Relaxed structures: F-43m AlSb(110) on C2/m MnPS3(001)

5 cells of AlSb(110) on 4 of MnPS3(001), with [001] along [1-10]; the film is strained by −2.2% and −4.2% in the plane and +2.1% along its normal. The learned potential PET-MAD placed the film on the substrate, for up to three pairs of terminations. DFT then relaxed up to 6 Å on each side of the interface, with the rest of the substrate held and the rest of the film rigid, and the same atoms of each slab alone.

The interface (55 Al, 24 Mn, 24 P, 72 S and 55 Sb atoms), relaxed in r2SCAN+rVV10:
230
Lattice="3.0137 -5.2192 0 18.0821 10.4383 0 0 0 56" pbc="T T F"
S 3.032 -3.523 6.752
S 6.046 -1.696 6.752
S 3.108 0 6.76
S 9.135 0 6.76
S 6.046 1.696 6.752
S 12.073 1.696 6.752
S 9.059 3.523 6.752
S 15.087 3.523 6.752
S 12.149 5.219 6.76
S 18.176 5.219 6.76
S 15.087 6.915 6.752
S 18.101 8.742 6.752
P 5.069 0 7.272
P 11.096 0 7.272
P 14.11 5.219 7.272
P 20.137 5.219 7.272
Mn 5.066 -3.475 8.369
Mn 2.052 -1.744 8.369
Mn 8.08 -1.744 8.369
Mn 8.08 1.744 8.369
Mn 14.107 1.744 8.369
Mn 11.093 3.475 8.369
Mn 17.121 3.475 8.369
Mn 17.121 6.963 8.369
P 5.063 0 9.466
P 11.091 0 9.466
P 14.104 5.219 9.466
P 20.132 5.219 9.466
S 4.086 -1.696 9.986
S 0.997 0 9.978
S 7.024 0 9.978
S 4.086 1.696 9.986
S 10.114 1.696 9.986
S 7.1 3.523 9.986
S 13.128 3.523 9.986
S 10.038 5.219 9.978
S 16.066 5.219 9.978
S 13.128 6.915 9.986
S 19.155 6.915 9.986
S 16.141 8.742 9.986
S 5.019 -3.523 13.249
S 2.006 -1.696 13.249
S 8.033 -1.696 13.249
S 8.033 1.696 13.249
S 14.061 1.696 13.249
S 11.047 3.523 13.249
S 17.074 3.523 13.249
S 17.074 6.915 13.249
S 5.095 0 13.257
S 11.123 0 13.257
S 14.136 5.219 13.257
S 20.164 5.219 13.257
P 1.029 0 13.769
P 7.056 0 13.769
P 10.07 5.219 13.769
P 16.097 5.219 13.769
Mn 4.04 -1.744 14.866
Mn 4.04 1.744 14.866
Mn 10.067 1.744 14.866
Mn 7.054 3.475 14.866
Mn 13.081 3.475 14.866
Mn 13.081 6.963 14.866
Mn 19.108 6.963 14.866
Mn 16.095 8.694 14.866
P 1.023 0 15.963
P 7.051 0 15.963
P 10.065 5.219 15.963
P 16.092 5.219 15.963
S 3.06 -3.523 16.483
S 6.074 -1.696 16.483
S 2.985 0 16.475
S 9.012 0 16.475
S 6.074 1.696 16.483
S 12.101 1.696 16.483
S 9.088 3.523 16.483
S 15.115 3.523 16.483
S 12.026 5.219 16.475
S 18.053 5.219 16.475
S 15.115 6.915 16.483
S 18.129 8.742 16.483
S 3.994 -1.699 19.741
S 7.076 0.005 19.748
S 3.998 1.698 19.745
S 10.021 1.699 19.738
S 7.011 3.517 19.741
S 13.037 3.518 19.736
S 13.04 6.92 19.743
S 19.059 6.92 19.74
S 16.051 8.734 19.743
S 1.048 -0.003 19.757
S 10.091 5.216 19.754
S 16.121 5.219 19.752
P 3.015 0 20.265
P 9.042 -0.002 20.258
P 12.059 5.219 20.258
P 18.087 5.216 20.263
Mn 3.009 -3.471 21.355
Mn 6.023 -1.74 21.353
Mn 6.027 1.744 21.365
Mn 12.054 1.742 21.355
Mn 9.041 3.473 21.363
Mn 15.069 3.473 21.357
Mn 15.069 6.961 21.364
Mn 18.079 8.692 21.366
P 3.012 0.001 22.462
P 9.038 0.002 22.455
P 12.059 5.216 22.453
P 18.084 5.219 22.46
S 5.04 -3.51 22.963
S 2.027 -1.699 22.981
S 8.049 -1.695 22.968
S 4.975 0.002 22.983
S 10.999 -0.003 22.981
S 8.064 1.699 22.985
S 14.086 1.695 22.981
S 11.085 3.513 22.967
S 17.103 3.521 22.993
S 14.024 5.206 22.959
S 20.049 5.228 22.971
S 17.098 6.91 22.984
Sb 2.488 0.416 26.426
Sb 6.101 2.502 26.412
Sb 9.71 4.6 26.416
Sb 13.322 6.693 26.42
Sb 16.949 8.776 26.411
Al 3.037 -4.709 27.255
Al 6.657 -2.626 27.263
Al 10.263 -0.538 27.256
Al 13.873 1.56 27.254
Al 17.5 3.645 27.252
Al 3.072 -0.598 28.83
Al 6.685 1.502 28.829
Al 10.297 3.59 28.825
Al 13.913 5.678 28.824
Al 17.526 7.764 28.824
Sb 2.049 -3.015 28.989
Sb 5.676 -0.922 28.992
Sb 9.286 1.166 28.987
Sb 12.898 3.258 28.989
Sb 16.517 5.342 28.985
Sb 2.377 0.597 31.127
Sb 5.995 2.69 31.13
Sb 9.608 4.778 31.13
Sb 13.222 6.866 31.129
Sb 16.837 8.951 31.128
Al 2.79 -4.295 31.193
Al 6.409 -2.208 31.195
Al 10.023 -0.114 31.193
Al 13.636 1.974 31.192
Al 17.252 4.06 31.191
Sb 2.061 -3.026 33.388
Sb 5.677 -0.939 33.388
Al 3.083 -0.621 33.388
Sb 9.293 1.149 33.388
Al 6.7 1.467 33.388
Sb 12.91 3.237 33.388
Al 10.316 3.555 33.388
Sb 16.526 5.324 33.388
Al 13.933 5.642 33.388
Al 17.549 7.73 33.388
Al 2.782 -4.274 35.615
Al 6.399 -2.186 35.615
Al 10.015 -0.099 35.615
Sb 2.362 0.627 35.614
Al 13.631 1.989 35.615
Sb 5.978 2.715 35.614
Al 17.248 4.077 35.615
Sb 9.595 4.802 35.614
Sb 13.211 6.89 35.614
Sb 16.828 8.978 35.614
Sb 2.061 -3.026 37.841
Sb 5.677 -0.939 37.841
Al 3.083 -0.621 37.841
Sb 9.293 1.149 37.841
Al 6.7 1.467 37.841
Sb 12.91 3.237 37.841
Al 10.316 3.555 37.841
Sb 16.526 5.324 37.841
Al 13.933 5.642 37.841
Al 17.549 7.73 37.841
Al 2.782 -4.274 40.068
Al 6.399 -2.186 40.068
Al 10.015 -0.099 40.068
Sb 2.362 0.627 40.067
Al 13.631 1.989 40.068
Sb 5.978 2.715 40.067
Al 17.248 4.077 40.068
Sb 9.595 4.802 40.067
Sb 13.211 6.89 40.067
Sb 16.828 8.978 40.067
Sb 2.061 -3.026 42.294
Sb 5.677 -0.939 42.294
Al 3.083 -0.621 42.294
Sb 9.293 1.149 42.294
Al 6.7 1.467 42.294
Sb 12.91 3.237 42.294
Al 10.316 3.555 42.294
Sb 16.526 5.324 42.294
Al 13.933 5.642 42.294
Al 17.549 7.73 42.294
Al 2.794 -4.293 44.483
Al 6.41 -2.206 44.483
Al 10.027 -0.118 44.483
Sb 2.379 0.604 44.546
Al 13.643 1.97 44.483
Sb 5.995 2.691 44.546
Al 17.26 4.057 44.483
Sb 9.612 4.779 44.546
Sb 13.228 6.867 44.546
Sb 16.845 8.954 44.546
Sb 2.06 -3.016 46.679
Sb 5.677 -0.929 46.679
Sb 9.293 1.159 46.679
Sb 12.91 3.247 46.679
Sb 16.526 5.334 46.679
Al 3.071 -0.592 46.854
Al 6.687 1.496 46.854
Al 10.304 3.584 46.854
Al 13.92 5.672 46.854
Al 17.536 7.759 46.854
Al 3.044 -4.727 48.396
Al 6.66 -2.64 48.396
Al 10.277 -0.552 48.396
Al 13.893 1.536 48.396
Al 17.51 3.623 48.396
Sb 2.481 0.423 49.256
Sb 6.098 2.51 49.256
Sb 9.714 4.598 49.256
Sb 13.331 6.686 49.256
Sb 16.947 8.774 49.256

The strained slab of F-43m AlSb(110) alone (55 Al and 55 Sb atoms), relaxed in r2SCAN+rVV10:
110
Lattice="3.0137 -5.2192 0 18.0821 10.4383 0 0 0 35.84" pbc="T T F"
Sb 2.48 0.426 6.505
Sb 6.097 2.514 6.505
Sb 9.713 4.602 6.505
Sb 13.328 6.689 6.505
Sb 16.944 8.776 6.505
Al 3.042 -4.725 7.367
Al 6.659 -2.637 7.366
Al 10.275 -0.549 7.365
Al 13.891 1.539 7.364
Al 17.507 3.626 7.365
Al 3.068 -0.588 8.908
Al 6.685 1.499 8.907
Al 10.302 3.587 8.907
Al 13.918 5.674 8.907
Al 17.534 7.762 8.908
Sb 2.058 -3.013 9.083
Sb 5.675 -0.925 9.082
Sb 9.291 1.162 9.082
Sb 12.908 3.249 9.082
Sb 16.524 5.337 9.082
Sb 2.377 0.606 11.216
Sb 5.993 2.694 11.216
Sb 9.61 4.781 11.216
Sb 13.226 6.869 11.216
Sb 16.843 8.957 11.216
Al 2.792 -4.291 11.278
Al 6.409 -2.203 11.278
Al 10.025 -0.115 11.278
Al 13.641 1.972 11.277
Al 17.258 4.06 11.277
Sb 2.058 -3.024 13.467
Sb 5.675 -0.936 13.467
Al 3.081 -0.618 13.468
Sb 9.291 1.152 13.467
Al 6.698 1.47 13.468
Sb 12.908 3.24 13.467
Al 10.314 3.558 13.468
Sb 16.524 5.327 13.467
Al 13.931 5.645 13.468
Al 17.547 7.733 13.468
Al 2.78 -4.271 15.694
Al 6.396 -2.183 15.694
Al 10.013 -0.096 15.694
Sb 2.36 0.63 15.694
Al 13.629 1.992 15.694
Sb 5.976 2.718 15.694
Al 17.246 4.08 15.694
Sb 9.593 4.805 15.694
Sb 13.209 6.893 15.694
Sb 16.825 8.981 15.694
Sb 2.058 -3.024 17.92
Sb 5.675 -0.936 17.92
Al 3.081 -0.618 17.921
Sb 9.291 1.152 17.92
Al 6.698 1.47 17.921
Sb 12.908 3.24 17.92
Al 10.314 3.558 17.921
Sb 16.524 5.327 17.92
Al 13.931 5.645 17.921
Al 17.547 7.733 17.921
Al 2.78 -4.271 20.147
Al 6.396 -2.183 20.147
Al 10.013 -0.096 20.147
Sb 2.36 0.63 20.146
Al 13.629 1.992 20.147
Sb 5.976 2.718 20.146
Al 17.246 4.08 20.147
Sb 9.593 4.805 20.146
Sb 13.209 6.893 20.146
Sb 16.825 8.981 20.146
Sb 2.058 -3.024 22.373
Sb 5.675 -0.936 22.373
Al 3.081 -0.618 22.374
Sb 9.291 1.152 22.373
Al 6.698 1.47 22.374
Sb 12.908 3.24 22.373
Al 10.314 3.558 22.374
Sb 16.524 5.327 22.373
Al 13.931 5.645 22.374
Al 17.547 7.733 22.374
Al 2.792 -4.29 24.563
Al 6.408 -2.203 24.563
Al 10.025 -0.115 24.563
Sb 2.377 0.607 24.625
Al 13.641 1.973 24.563
Sb 5.993 2.694 24.625
Al 17.258 4.06 24.563
Sb 9.61 4.782 24.625
Sb 13.226 6.87 24.625
Sb 16.842 8.957 24.625
Sb 2.058 -3.013 26.758
Sb 5.675 -0.926 26.758
Sb 9.291 1.162 26.758
Sb 12.907 3.25 26.758
Sb 16.524 5.337 26.758
Al 3.068 -0.589 26.933
Al 6.685 1.499 26.933
Al 10.301 3.587 26.933
Al 13.918 5.674 26.933
Al 17.534 7.762 26.933
Al 3.042 -4.725 28.475
Al 6.658 -2.637 28.475
Al 10.275 -0.549 28.475
Al 13.891 1.538 28.475
Al 17.508 3.626 28.475
Sb 2.479 0.426 29.335
Sb 6.096 2.513 29.335
Sb 9.712 4.601 29.335
Sb 13.328 6.689 29.335
Sb 16.945 8.776 29.335
